Relaxed point defects in CsCuPtSe5 (P21/m)

Each is one defect in a periodic cell, named by the atoms that it adds and removes. Nearby atoms may have rearranged, and its site needn't be the most stable one. Unless it was free, the lattice is the bulk crystal's, which may come from another functional.

Pt in place of one Cu atom (Cs6Cu5Pt7Se30, charge +1), loosely relaxed in r2SCAN+rVV10:
48
Lattice="6.3679 7.3483 0.0003 4.3664 0 8.9986 8.3694 -7.3483 -8.998" pbc="T T T"
Cu 12.086 -1.747 -8.229
Se 13.13 0.054 -7.117
Se 8.873 -1.753 -5.686
Cs 9.076 -5.468 -5.002
Cs 11.981 -1.951 -4.112
Cs 5.736 -1.884 -4.01
Se 12.275 1.762 -3.455
Se 12.213 -5.565 -3.391
Se 14.214 -0.116 -2.087
Se 14.344 -3.649 -1.903
Se 7.982 -0.088 -1.838
Se 8.005 3.731 -1.827
Se 8.042 -3.741 -1.694
Se 15.945 -1.858 -1.531
Se 9.608 -1.884 -1.363
Se 3.241 -1.838 -1.354
Se 5.214 1.852 -1.173
Se 11.53 1.891 -1.207
Se 11.589 -5.561 -1.113
Cu 9.056 1.817 -0.945
Pt 15.281 1.498 -0.697
Pt 12.757 0.064 -0.072
Pt 12.769 -3.658 -0.029
Pt 6.338 -3.633 0.01
Pt 6.367 0.022 0.014
Pt 6.365 3.692 0
Pt 0.043 -0.007 0.055
Cu 10.018 -1.781 0.944
Cu 3.626 -1.807 0.972
Se 13.947 -1.786 1.061
Se 7.514 -1.81 1.2
Se 7.54 5.494 1.216
Se 9.517 1.831 1.369
Se 3.132 1.868 1.362
Se 15.948 1.981 1.517
Se 4.723 0.087 1.841
Se 11.163 0.091 1.808
Se 11.073 3.647 1.846
Se 4.695 3.683 1.791
Se 11.209 -3.614 1.861
Se 6.871 -1.829 3.461
Se 6.837 5.533 3.477
Cs 7.037 1.857 4.008
Cs 13.391 1.878 4.072
Cs 10.079 5.497 4.956
Se 10.252 1.809 5.566
Se 6.008 -0.066 7.187
Cu 7.087 1.851 8.047

Pt in place of one Cu atom (Cs6Cu5Pt7Se30, charge +3), relaxed in r2SCAN+rVV10:
48
Lattice="6.3679 7.3483 0.0003 4.3664 0 8.9986 8.3694 -7.3483 -8.998" pbc="T T T"
Pt 14.719 -0.029 -8.909
Cu 12.035 -1.844 -7.939
Se 13.217 -0.047 -6.988
Se 8.766 -1.885 -5.504
Cs 9.187 -5.643 -4.981
Cs 5.497 -1.732 -4.119
Cs 12.115 -1.779 -4.03
Se 12.373 1.834 -3.521
Se 12.129 -5.357 -3.185
Se 7.901 -3.59 -2.169
Se 7.88 -0.014 -1.972
Se 7.953 3.763 -1.892
Se 14.345 -3.432 -1.728
Se 9.518 -1.802 -1.634
Se 14.559 0.235 -1.572
Se 3.171 -1.788 -1.44
Se 11.552 1.731 -1.305
Se 16.049 -1.709 -1.245
Se 5.171 1.857 -1.178
Cu 9.002 1.842 -1.027
Se 11.599 -5.413 -0.932
Pt 9.108 -4.959 -0.542
Pt 12.808 3.552 -0.164
Pt 6.3 -0.049 -0.097
Pt 12.756 -0.006 -0.007
Pt 6.35 3.676 -0.02
Pt 12.759 -3.56 0.158
Cu 10.041 -2.267 0.603
Cu 3.738 -1.909 0.824
Se 7.522 -1.904 0.991
Se 7.559 5.461 1.152
Se 13.951 -1.754 1.299
Se 9.486 1.741 1.253
Se 3.158 1.806 1.359
Se 10.963 -0.131 1.63
Se 16.014 1.779 1.716
Se 11.186 3.518 1.696
Se 4.73 -0.001 1.79
Se 4.751 3.572 1.853
Se 11.221 -3.663 2.098
Se 6.784 -2.01 3.21
Se 6.896 5.404 3.405
Cs 7.004 1.737 4.048
Cs 13.344 1.761 4.038
Cs 10.071 5.563 4.947
Se 10.23 1.864 5.579
Se 5.944 0.021 7.218
Cu 7.053 1.95 8.043

Pt in place of one Cu atom (Cs6Cu5Pt7Se30, charge -1), loosely relaxed in r2SCAN+rVV10:
48
Lattice="6.3679 7.3483 0.0003 4.3664 0 8.9986 8.3694 -7.3483 -8.998" pbc="T T T"
Pt 8.394 -7.342 -8.95
Cu 12.03 -1.773 -8.062
Se 13.168 0.053 -7.082
Se 8.936 -1.777 -5.531
Cs 9.075 -5.511 -4.907
Cs 5.707 -1.799 -4.062
Cs 12.099 -1.85 -4.022
Se 12.17 1.854 -3.539
Se 12.31 -5.503 -3.445
Se 7.957 -3.585 -1.896
Se 14.36 -0.1 -1.871
Se 14.357 -3.661 -1.839
Se 8.002 -0.017 -1.849
Se 8.02 3.741 -1.829
Se 15.964 -1.871 -1.383
Se 3.24 -1.82 -1.375
Se 9.582 -1.807 -1.413
Se 11.57 1.829 -1.25
Se 5.21 1.855 -1.184
Se 11.556 -5.515 -1.144
Cu 9.138 1.853 -1.001
Pt 15.323 1.852 -0.809
Pt 6.319 -3.661 -0.061
Pt 12.707 -0.019 -0.052
Pt 12.755 -3.684 0.038
Pt 6.356 0.005 -0.017
Pt 6.371 3.68 0.005
Cu 10.018 -1.894 0.907
Cu 9.982 5.503 0.954
Se 7.513 -1.852 1.131
Se 13.902 -1.807 1.177
Se 7.532 5.49 1.214
Se 9.482 1.821 1.334
Se 3.132 1.841 1.373
Se 15.916 1.833 1.456
Se 4.716 0.042 1.826
Se 11.063 0.035 1.785
Se 4.716 3.645 1.827
Se 11.07 3.608 1.803
Se 11.158 -3.711 1.903
Se 6.879 -1.874 3.408
Se 6.946 5.432 3.505
Cs 7.033 1.796 3.986
Cs 13.332 1.839 3.983
Cs 10.109 5.548 4.994
Se 10.201 1.875 5.538
Se 5.992 -0.032 7.166
Cu 7.094 1.829 8.067

Pt in place of one Cu atom (Cs6Cu5Pt7Se30, charge -3), loosely relaxed in r2SCAN+rVV10:
48
Lattice="6.3679 7.3483 0.0003 4.3664 0 8.9986 8.3694 -7.3483 -8.998" pbc="T T T"
Cu 12.114 -1.804 -8.135
Se 13.18 0.03 -7.107
Se 9.001 -1.748 -5.525
Cs 9.027 -5.453 -4.848
Cs 12.22 -1.966 -4.16
Cs 5.774 -1.79 -4.081
Se 12.123 1.846 -3.552
Se 12.257 -5.549 -3.459
Se 7.96 -3.573 -1.885
Se 14.32 -0.079 -1.904
Se 8.165 3.769 -1.908
Se 14.395 -3.663 -1.804
Se 7.924 0.034 -1.832
Se 9.572 -1.763 -1.462
Se 15.955 -1.821 -1.418
Se 3.327 -1.729 -1.445
Se 11.558 1.826 -1.244
Se 11.565 -5.515 -1.146
Se 5.191 1.971 -1.062
Cu 9.115 1.862 -0.967
Pt 15.307 1.851 -0.776
Pt 6.316 -3.657 -0.057
Pt 12.757 -3.667 0.03
Pt 0.024 -0.008 0.009
Pt 12.713 -0.011 -0.049
Pt 6.295 0.066 0.037
Pt 6.574 3.748 0.003
Cu 3.713 -1.865 0.87
Cu 10.016 -1.871 0.852
Se 7.485 -1.818 1.124
Se 13.935 -1.804 1.165
Se 7.627 5.529 1.196
Se 9.486 1.804 1.352
Se 2.617 1.256 1.473
Se 15.918 1.827 1.485
Se 4.761 3.587 1.596
Se 11.078 0.011 1.793
Se 11.071 3.596 1.801
Se 11.141 -3.675 1.881
Se 4.64 0.048 1.881
Se 6.979 -1.903 3.432
Se 7.092 5.522 3.529
Cs 6.935 1.925 3.882
Cs 13.274 1.816 4.015
Cs 10.208 5.485 5.009
Se 10.077 1.789 5.543
Se 6.019 -0.001 7.117
Cu 7.125 1.853 8.174

Pt in place of one Cu atom (Cs6Cu5Pt7Se30, charge +2, atomic moments summing to 0.8 μB), relaxed in r2SCAN+rVV10:
48
Lattice="6.3679 7.3483 0.0003 4.3664 0 8.9986 8.3694 -7.3483 -8.998" pbc="T T T"
Cu 12.048 -1.846 -7.937
Se 13.254 -0.041 -7.013
Se 8.789 -1.883 -5.481
Cs 9.182 -5.633 -4.942
Cs 5.524 -1.739 -4.118
Cs 12.119 -1.778 -4.03
Se 12.309 1.835 -3.521
Se 12.227 -5.361 -3.242
Se 7.856 -3.6 -2.147
Se 7.891 -0.02 -1.966
Se 7.969 3.766 -1.888
Se 14.373 -3.43 -1.745
Se 9.504 -1.823 -1.632
Se 14.53 0.244 -1.554
Se 3.203 -1.805 -1.425
Se 11.523 1.738 -1.291
Se 16.053 -1.684 -1.237
Se 5.184 1.865 -1.195
Se 11.636 -5.418 -0.978
Cu 9.009 1.836 -1.031
Pt 9.061 -4.982 -0.538
Pt 12.724 3.584 -0.162
Pt 6.306 -0.029 -0.09
Pt 12.73 -0.004 0.009
Pt 6.359 3.677 -0.022
Pt 12.804 -3.584 0.147
Pt 6.407 7.344 0.077
Cu 9.991 -2.231 0.622
Cu 10.074 5.408 0.861
Se 7.484 -1.904 0.999
Se 7.569 5.458 1.159
Se 13.942 -1.751 1.304
Se 9.456 1.744 1.263
Se 3.148 1.812 1.352
Se 10.944 -0.116 1.662
Se 16.034 1.76 1.699
Se 11.14 3.496 1.73
Se 4.711 -0.009 1.777
Se 4.756 3.568 1.852
Se 11.215 -3.669 2.042
Se 6.799 -1.992 3.243
Se 6.919 5.394 3.422
Cs 7.008 1.728 4.021
Cs 13.331 1.759 4.009
Cs 10.085 5.57 4.962
Se 10.218 1.869 5.551
Se 5.988 0.018 7.197
Cu 7.078 1.952 8.029

Pt in place of one Cu atom (Cs6Cu5Pt7Se30, charge -4, atomic moments summing to 0.7 μB), loosely relaxed in r2SCAN+rVV10:
48
Lattice="6.3679 7.3483 0.0003 4.3664 0 8.9986 8.3694 -7.3483 -8.998" pbc="T T T"
Cu 12.097 -1.824 -8.184
Se 13.161 -0.006 -7.121
Se 9.068 -1.736 -5.495
Cs 8.981 -5.452 -4.855
Cs 12.263 -1.958 -4.151
Cs 5.819 -1.817 -4.087
Se 12.071 1.809 -3.673
Se 12.213 -5.572 -3.505
Se 7.94 -3.6 -1.881
Se 14.319 -0.057 -1.907
Se 8.185 3.759 -1.894
Se 14.374 -3.699 -1.81
Se 7.925 0.043 -1.829
Se 15.953 -1.818 -1.464
Se 9.571 -1.746 -1.482
Se 3.336 -1.717 -1.45
Se 11.577 1.817 -1.261
Se 11.537 -5.514 -1.151
Se 5.189 1.977 -1.056
Cu 9.162 1.849 -0.977
Pt 15.295 1.855 -0.732
Pt 12.751 -3.674 0.029
Pt 6.306 -3.649 -0.038
Pt 0.008 0.001 0.007
Pt 12.714 -0.022 -0.046
Pt 6.307 0.078 0.049
Pt 6.586 3.756 0.003
Cu 10.007 -1.866 0.828
Cu 3.708 -1.847 0.864
Se 7.494 -1.8 1.145
Se 13.948 -1.816 1.164
Se 7.631 5.547 1.197
Se 9.455 1.758 1.362
Se 2.623 1.269 1.515
Se 15.912 1.804 1.522
Se 4.776 3.605 1.603
Se 11.073 0.001 1.785
Se 11.055 3.616 1.804
Se 11.147 -3.637 1.879
Se 4.65 0.054 1.891
Se 7.021 -1.857 3.472
Se 7.146 5.519 3.549
Cs 6.916 1.935 3.899
Cs 13.227 1.834 4.002
Cs 10.255 5.468 5.016
Se 10.043 1.783 5.541
Se 6.017 0.01 7.128
Cu 7.115 1.856 8.216

Pt in place of one Se atom (Cs6Cu6Pt7Se29, charge +2), loosely relaxed in r2SCAN+rVV10:
48
Lattice="6.3679 7.3483 0.0003 4.3664 0 8.9986 8.3694 -7.3483 -8.998" pbc="T T T"
Cu 11.995 -1.775 -8.081
Se 13.493 -0.179 -7.054
Se 8.909 -1.817 -5.63
Cs 9.229 -5.399 -4.899
Cs 5.674 -1.759 -4.223
Cs 12.083 -1.883 -4.082
Se 12.271 1.816 -3.565
Se 7.894 -3.541 -2.082
Se 7.992 -0.053 -1.955
Se 14.286 0.005 -2.034
Se 14.462 -3.628 -1.874
Se 8.021 3.69 -1.93
Se 3.369 -1.982 -1.487
Se 9.549 -1.858 -1.499
Se 15.999 -1.659 -1.484
Se 12.039 -5.516 -1.335
Se 5.253 1.833 -1.282
Se 11.52 1.85 -1.319
Cu 9.078 1.796 -1.021
Cu 14.742 1.938 -0.687
Pt 6.337 -3.671 -0.143
Pt 6.377 -0.015 -0.111
Pt 12.691 0.038 -0.137
Pt 16.771 0.542 -0.107
Pt 6.398 3.639 -0.085
Pt 12.832 -3.637 -0.032
Pt 0.285 -0.121 -0.038
Cu 3.773 -1.881 0.813
Cu 10.047 -1.822 0.801
Se 7.536 -1.853 1.04
Se 13.881 -1.75 1.103
Se 7.695 5.352 1.112
Se 3.139 1.799 1.275
Se 9.51 1.857 1.294
Se 15.739 2.095 1.427
Se 11.08 0.074 1.715
Se 4.684 3.616 1.685
Se 11.189 -3.659 1.766
Se 4.762 0.045 1.752
Se 11.168 3.598 1.782
Se 6.844 -1.901 3.288
Se 6.957 5.543 3.383
Cs 6.963 1.839 3.961
Cs 13.397 1.762 4.018
Cs 10.136 5.515 4.924
Se 10.207 1.905 5.451
Se 6.23 -0.13 7.101
Cu 7.207 1.838 7.914

Pt in place of one Se atom (Cs6Cu6Pt7Se29, charge +4), loosely relaxed in r2SCAN+rVV10:
48
Lattice="6.3679 7.3483 0.0003 4.3664 0 8.9986 8.3694 -7.3483 -8.998" pbc="T T T"
Cu 12.094 -1.703 -8.04
Se 13.638 -0.187 -6.982
Se 8.843 -1.835 -5.651
Cs 9.301 -5.375 -4.838
Cs 5.591 -1.808 -4.287
Cs 12.019 -1.971 -4.114
Se 12.277 1.757 -3.452
Se 7.78 -3.574 -2.05
Se 7.914 -0.104 -2.015
Se 14.171 0.005 -2.045
Se 8.006 3.686 -1.999
Se 14.546 -3.519 -1.865
Se 3.376 -2 -1.512
Se 9.5 -1.917 -1.531
Se 16.047 -1.544 -1.416
Se 12.155 -5.506 -1.313
Se 5.231 1.837 -1.315
Se 11.406 1.837 -1.253
Cu 8.863 1.763 -0.915
Cu 14.752 1.872 -0.755
Pt 6.358 0.006 -0.127
Pt 12.656 0.058 -0.092
Pt 6.421 3.61 -0.121
Pt 12.622 3.688 -0.126
Pt 12.947 -3.6 -0.025
Pt 0.344 -0.128 -0.022
Pt 16.864 0.63 -0.038
Cu 3.871 -1.964 0.763
Cu 10.016 -1.8 0.777
Se 7.497 -1.835 1.023
Se 13.948 -1.685 1.127
Se 7.757 5.295 1.066
Se 9.404 -5.041 1.286
Se 3.14 1.813 1.271
Se 9.465 1.797 1.344
Se 4.717 3.612 1.649
Se 11.291 -3.586 1.735
Se 4.75 0.038 1.731
Se 11.094 0.05 1.771
Se 11.193 3.531 1.875
Se 6.745 -1.95 3.242
Se 6.901 5.585 3.315
Cs 13.49 1.727 4.005
Cs 6.944 1.822 3.98
Cs 10.082 5.528 4.942
Se 10.264 1.858 5.438
Se 6.235 -0.138 7.082
Cu 7.17 1.865 7.906

Pt in place of one Se atom (Cs6Cu6Pt7Se29, charge -2), loosely relaxed in r2SCAN+rVV10:
48
Lattice="6.3679 7.3483 0.0003 4.3664 0 8.9986 8.3694 -7.3483 -8.998" pbc="T T T"
Pt 8.376 -7.329 -8.963
Cu 11.818 -1.833 -8.044
Se 13.024 0.018 -7.211
Cs 9.167 -5.865 -5.09
Se 8.632 -2.544 -4.626
Cs 12.018 -1.814 -4.006
Se 12.255 -5.484 -3.358
Se 12.558 2.456 -3.401
Pt 7.862 -3.498 -2.4
Se 14.483 0.022 -1.945
Se 14.388 -3.567 -1.807
Se 8.076 -0.086 -1.828
Se 8.038 3.729 -1.844
Se 9.524 -2.01 -1.459
Se 16.012 -1.796 -1.422
Se 3.255 -1.835 -1.322
Se 11.583 1.872 -1.264
Se 5.247 1.822 -1.236
Se 11.59 -5.448 -1.075
Cu 9.135 1.827 -0.992
Cu 14.843 2.026 -0.677
Pt 12.797 0.058 -0.18
Pt 6.386 -0.06 -0.065
Pt 12.769 3.611 -0.073
Pt 6.364 3.66 -0.027
Pt 12.784 -3.624 0.081
Cu 10.125 -2.005 0.84
Cu 9.99 5.428 1
Se 7.573 -1.933 1.072
Se 13.793 -1.69 1.248
Se 7.502 5.476 1.195
Se 9.531 1.743 1.334
Se 3.151 1.799 1.293
Se 15.852 1.859 1.402
Se 11.18 -0.038 1.662
Se 4.742 0.003 1.791
Se 4.662 3.647 1.756
Se 11.073 3.556 1.925
Se 11.256 -3.726 2.027
Se 6.806 -1.957 3.349
Se 6.867 5.335 3.473
Cs 13.457 1.641 4.04
Cs 6.983 1.781 3.978
Cs 9.876 -1.395 4.868
Cs 10.097 5.576 4.959
Se 10.219 2.039 5.48
Se 6.009 -0.039 7.175
Cu 7.144 1.865 7.969

Pt in place of one Se atom (Cs6Cu6Pt7Se29, charge -4), loosely relaxed in r2SCAN+rVV10:
48
Lattice="6.3679 7.3483 0.0003 4.3664 0 8.9986 8.3694 -7.3483 -8.998" pbc="T T T"
Se 13.121 -0.134 -7.263
Cs 9.025 -5.894 -5.229
Se 8.721 -2.55 -4.624
Cs 12.118 -1.891 -4.135
Se 12.535 2.525 -3.43
Se 12.075 -5.605 -3.323
Pt 7.827 -3.428 -2.417
Se 14.399 0.06 -2.049
Se 14.287 -3.691 -1.844
Se 8.053 -0.019 -1.818
Se 8.155 3.724 -1.776
Se 15.888 -1.851 -1.553
Se 9.499 -1.951 -1.498
Se 3.48 -1.925 -1.286
Se 11.564 1.921 -1.275
Se 5.249 1.918 -1.233
Se 11.571 -5.694 -0.968
Cu 9.15 1.81 -0.869
Cu 14.802 2.001 -0.775
Pt 12.756 0.062 -0.253
Pt 6.346 -3.67 -0.114
Pt 12.693 -3.75 0.036
Pt 6.376 0.039 -0.041
Pt 6.439 3.687 0.014
Pt 6.56 7.209 0.09
Cu 10.032 -1.892 0.802
Cu 16.075 -1.727 0.79
Se 7.544 -1.843 1.028
Se 13.688 -1.752 1.145
Cu 10.098 5.368 1.06
Se 7.664 5.386 1.315
Se 3.182 1.811 1.354
Se 9.572 1.757 1.443
Se 15.309 2.427 1.423
Se 4.605 3.796 1.649
Se 11.23 -0.055 1.655
Se 4.767 0.009 1.834
Se 11.035 -3.767 1.878
Se 11.156 3.529 2.073
Se 6.845 -1.947 3.338
Se 7.228 5.233 3.647
Cs 6.892 1.779 4.032
Cs 13.509 1.557 4.154
Cs 9.94 -1.369 4.769
Cs 10.271 5.573 5.123
Se 10.187 2.076 5.457
Se 6.188 -0.102 7.231
Cu 7.167 1.868 8.029

Pt in place of one Se atom (Cs6Cu6Pt7Se29, charge +1, atomic moments summing to 0.8 μB), loosely relaxed in r2SCAN+rVV10:
48
Lattice="6.3679 7.3483 0.0003 4.3664 0 8.9986 8.3694 -7.3483 -8.998" pbc="T T T"
Cu 12.014 -1.854 -8.113
Se 13.47 -0.17 -7.071
Se 8.937 -1.813 -5.647
Cs 9.193 -5.409 -4.92
Cs 5.69 -1.744 -4.226
Cs 12.105 -1.892 -4.105
Se 12.224 1.846 -3.569
Se 7.869 -3.536 -2.079
Se 7.998 -0.042 -1.952
Se 14.26 0.008 -2.048
Se 14.436 -3.662 -1.894
Se 8.05 3.709 -1.917
Se 3.391 -1.958 -1.493
Se 9.542 -1.865 -1.506
Se 16.01 -1.606 -1.519
Se 12.038 -5.541 -1.381
Se 5.269 1.853 -1.273
Se 11.509 1.858 -1.31
Cu 9.078 1.805 -1.01
Cu 14.719 1.947 -0.705
Pt 6.311 -3.655 -0.139
Pt 6.389 -0.002 -0.102
Pt 12.684 0.033 -0.143
Pt 16.721 0.507 -0.111
Pt 6.431 3.639 -0.065
Pt 12.818 -3.658 -0.045
Pt 0.316 -0.109 0.001
Cu 3.767 -1.886 0.817
Cu 10.028 -1.829 0.796
Se 7.529 -1.854 1.046
Se 13.891 -1.772 1.07
Se 7.705 5.367 1.141
Se 3.156 1.798 1.284
Se 9.5 1.844 1.309
Se 15.734 2.085 1.418
Se 11.173 -3.668 1.748
Se 11.078 0.058 1.715
Se 4.721 3.598 1.712
Se 4.76 0.034 1.751
Se 11.151 3.588 1.792
Se 6.866 -1.891 3.305
Se 6.998 5.523 3.423
Cs 6.95 1.837 3.992
Cs 13.38 1.772 3.996
Cs 10.171 5.544 4.953
Se 10.205 1.918 5.446
Se 6.233 -0.106 7.121
Cu 7.224 1.852 7.936

Pt in place of one Se atom (Cs6Cu6Pt7Se29, charge +3, atomic moments summing to 0.8 μB), loosely relaxed in r2SCAN+rVV10:
48
Lattice="6.3679 7.3483 0.0003 4.3664 0 8.9986 8.3694 -7.3483 -8.998" pbc="T T T"
Cu 12.044 -1.743 -8.053
Se 13.575 -0.189 -7.016
Se 8.876 -1.827 -5.642
Cs 9.271 -5.393 -4.871
Cs 5.633 -1.773 -4.255
Cs 12.046 -1.932 -4.102
Se 12.277 1.794 -3.499
Se 7.824 -3.555 -2.074
Se 7.966 -0.072 -1.983
Se 14.212 0 -2.047
Se 8.014 3.694 -1.973
Se 14.512 -3.572 -1.862
Se 3.379 -1.993 -1.504
Se 9.522 -1.892 -1.519
Se 16.026 -1.583 -1.445
Se 12.105 -5.512 -1.317
Se 5.246 1.832 -1.306
Se 11.455 1.846 -1.279
Cu 8.937 1.791 -0.933
Cu 14.748 1.9 -0.748
Pt 6.292 -3.666 -0.132
Pt 6.373 -0.003 -0.123
Pt 12.668 0.05 -0.11
Pt 16.822 0.586 -0.062
Pt 6.411 3.622 -0.11
Pt 12.89 -3.617 -0.025
Pt 0.324 -0.125 -0.025
Cu 3.83 -1.922 0.781
Cu 10.016 -1.826 0.794
Se 7.513 -1.845 1.032
Se 13.917 -1.714 1.114
Se 7.732 5.319 1.082
Se 3.135 1.804 1.267
Se 9.487 1.827 1.338
Se 15.75 2.215 1.342
Se 4.756 0.045 1.734
Se 11.083 0.053 1.745
Se 4.7 3.608 1.66
Se 11.249 -3.624 1.762
Se 11.182 3.563 1.834
Se 6.794 -1.922 3.266
Se 6.924 5.564 3.341
Cs 13.453 1.739 4.011
Cs 6.952 1.834 3.977
Cs 10.105 5.521 4.933
Se 10.239 1.884 5.436
Se 6.235 -0.138 7.093
Cu 7.195 1.847 7.9

Pt in place of one Se atom (Cs6Cu6Pt7Se29, charge -1, atomic moments summing to 0.7 μB), loosely relaxed in r2SCAN+rVV10:
48
Lattice="6.3679 7.3483 0.0003 4.3664 0 8.9986 8.3694 -7.3483 -8.998" pbc="T T T"
Pt 8.384 -7.332 -8.989
Cu 11.79 -1.833 -7.975
Se 13.049 0.014 -7.216
Cs 9.161 -5.808 -5.078
Se 8.758 -2.422 -4.505
Cs 12.132 -1.803 -3.972
Se 12.284 -5.489 -3.423
Se 12.555 2.387 -3.361
Pt 7.822 -3.51 -2.399
Se 8.013 -0.06 -1.856
Se 14.43 -3.58 -1.811
Se 14.481 0.017 -1.838
Se 8.043 3.73 -1.85
Se 9.483 -1.981 -1.532
Se 16.029 -1.786 -1.35
Se 3.266 -1.843 -1.33
Se 11.606 -5.48 -1.159
Se 5.242 1.846 -1.227
Se 11.575 1.813 -1.23
Cu 9.116 1.815 -0.995
Cu 14.881 2.065 -0.674
Pt 6.36 -0.042 -0.066
Pt 12.772 0.014 -0.091
Pt 12.746 3.583 -0.076
Pt 12.788 -3.678 0.002
Pt 6.372 3.674 -0.025
Cu 10.002 -1.951 0.792
Se 7.529 -1.926 1.039
Cu 10.014 5.437 0.992
Se 7.522 5.488 1.181
Se 13.746 -1.796 1.294
Se 3.162 1.819 1.316
Se 9.508 1.769 1.323
Se 15.916 1.899 1.399
Se 11.086 -0.046 1.688
Se 4.738 0.02 1.8
Se 4.691 3.648 1.782
Se 11.178 -3.689 1.862
Se 11.1 3.549 1.89
Se 6.821 -1.983 3.319
Se 6.886 5.372 3.453
Cs 13.446 1.598 4.022
Cs 7.011 1.779 3.976
Cs 9.862 -1.431 4.881
Cs 10.098 5.577 4.966
Se 10.232 2.028 5.494
Se 6.032 -0.049 7.173
Cu 7.154 1.85 7.991

Se in place of one Cs atom (Cs5Cu6Pt6Se31, charge +1), relaxed in r2SCAN+rVV10:
48
Lattice="6.3679 7.3483 0.0003 4.3664 0 8.9986 8.3694 -7.3483 -8.998" pbc="T T T"
Cu 12.015 -1.867 -8.068
Se 13.158 0.036 -7.263
Se 9.093 -2.346 -5.312
Se 9.399 -4.634 -4.705
Cs 5.715 -1.847 -4.021
Cs 12.26 -1.651 -3.998
Se 11.541 -5.25 -3.943
Se 12.363 1.893 -3.316
Se 8.04 3.663 -1.886
Se 14.401 -3.661 -1.837
Se 8.046 -0.087 -1.811
Se 7.932 -3.624 -1.729
Se 14.374 -0.041 -1.734
Se 3.238 -1.865 -1.462
Se 15.951 -1.848 -1.371
Se 11.52 -5.443 -1.316
Se 9.596 -1.88 -1.313
Se 5.239 1.797 -1.211
Se 11.629 1.789 -1.077
Cu 9.139 -5.49 -0.956
Cu 9.127 1.801 -0.901
Pt 12.705 -3.692 -0.068
Pt 6.385 3.655 -0.067
Pt 6.374 -0.028 0
Pt 12.764 -0.068 0.134
Pt 12.689 3.669 0.108
Cu 3.636 -1.854 0.851
Cu 9.974 -1.881 1.025
Se 7.491 5.543 1.044
Se 13.926 -1.982 1.214
Se 7.493 -1.848 1.246
Se 3.137 1.817 1.365
Se 9.471 1.796 1.428
Se 15.901 1.791 1.356
Se 11.11 -3.789 1.808
Se 4.704 0.029 1.801
Se 4.762 3.588 1.791
Se 11.049 0.009 1.903
Se 11.002 3.634 1.905
Se 6.899 5.535 3.297
Se 6.837 -1.841 3.511
Cs 6.966 1.832 4.011
Cs 13.459 1.853 4.044
Cs 10.01 5.53 4.974
Se 10.243 1.819 5.515
Se 6.062 -0.043 7.078
Cu 7.138 1.811 8.04
Pt 4.328 0.009 8.814

Se in place of one Cs atom (Cs5Cu6Pt6Se31, charge -1), loosely relaxed in r2SCAN+rVV10:
48
Lattice="6.3679 7.3483 0.0003 4.3664 0 8.9986 8.3694 -7.3483 -8.998" pbc="T T T"
Cu 11.998 -1.783 -7.991
Se 13.124 0.105 -7.15
Se 8.73 -1.791 -5.562
Se 10.024 -5.533 -4.023
Cs 5.664 -1.862 -4.012
Cs 11.929 -1.932 -4.035
Se 12.293 -5.503 -3.637
Se 12.38 1.821 -3.424
Se 7.972 3.706 -1.876
Se 7.946 -3.615 -1.796
Se 14.438 -3.565 -1.82
Se 7.987 -0.066 -1.839
Se 14.287 -0.058 -1.828
Cu 9.359 -5.523 -1.433
Se 3.227 -1.904 -1.347
Se 9.546 -1.847 -1.316
Se 15.971 -1.738 -1.313
Se 5.192 1.817 -1.242
Se 11.571 1.85 -1.195
Se 11.776 -5.492 -1.148
Cu 9.103 1.826 -1.014
Pt 12.81 -3.635 0.036
Pt 0.058 -0.014 0.032
Pt 6.319 -0.006 -0.021
Pt 12.694 0.026 0.035
Pt 6.328 3.634 -0.036
Pt 12.689 3.684 0.038
Cu 9.972 -1.843 0.998
Cu 9.926 5.478 0.984
Se 15.933 1.841 1.093
Se 7.461 -1.825 1.216
Se 13.881 -1.76 1.225
Se 7.465 5.43 1.202
Se 3.032 1.823 1.32
Se 9.444 1.841 1.327
Se 11.105 -3.742 1.817
Se 4.633 0.065 1.779
Se 4.658 3.588 1.788
Se 11.035 0.071 1.882
Se 11.026 3.609 1.873
Se 6.692 5.462 3.42
Se 6.79 -1.845 3.487
Cs 7.049 1.815 3.94
Cs 13.512 1.841 3.93
Cs 9.898 5.633 4.915
Se 10.244 1.875 5.487
Se 6.037 -0.102 7.155
Cu 7.084 1.829 7.979

Se in place of one Cs atom (Cs5Cu6Pt6Se31, charge -3), loosely relaxed in r2SCAN+rVV10:
48
Lattice="6.3679 7.3483 0.0003 4.3664 0 8.9986 8.3694 -7.3483 -8.998" pbc="T T T"
Cu 12.016 -1.799 -7.996
Se 13.132 0.076 -7.129
Se 8.823 -1.694 -5.631
Se 9.25 -5.484 -4.643
Cs 11.969 -1.974 -4.004
Cs 5.768 -1.902 -4.011
Se 13.434 1.864 -3.817
Se 12.381 -5.549 -3.425
Se 14.279 0.019 -1.955
Se 7.904 -3.682 -1.882
Se 7.933 3.702 -1.851
Se 14.431 -3.618 -1.846
Se 8.018 -0.044 -1.763
Se 3.183 -1.886 -1.37
Se 16.027 -1.851 -1.314
Se 9.628 -1.763 -1.281
Se 11.496 1.889 -1.295
Se 11.592 -5.496 -1.2
Se 5.156 1.79 -1.178
Cu 9.14 -5.514 -1.015
Cu 9.139 1.873 -0.95
Pt 12.67 0.064 -0.081
Pt 12.738 -3.636 -0.035
Pt 6.317 -0.033 0.025
Pt 19.083 -0.008 -0.016
Pt 6.308 3.636 -0.005
Pt 12.647 3.673 -0.02
Cu 10.022 -1.792 1.025
Cu 9.94 5.478 0.955
Se 13.858 -1.736 1.097
Se 7.49 -1.885 1.189
Se 7.453 5.468 1.167
Se 15.916 1.856 1.321
Se 3.02 1.798 1.425
Se 9.418 1.857 1.426
Se 11.138 -3.691 1.832
Se 4.64 0.025 1.833
Se 11.086 0.131 1.885
Se 4.668 3.588 1.856
Se 11.026 3.611 1.884
Se 6.763 5.391 3.416
Se 6.891 -1.885 3.505
Cs 6.996 1.764 3.986
Cs 13.535 1.859 4.132
Cs 9.931 5.614 4.93
Se 10.15 1.83 5.519
Se 5.963 -0.046 7.095
Cu 7.033 1.802 8.112
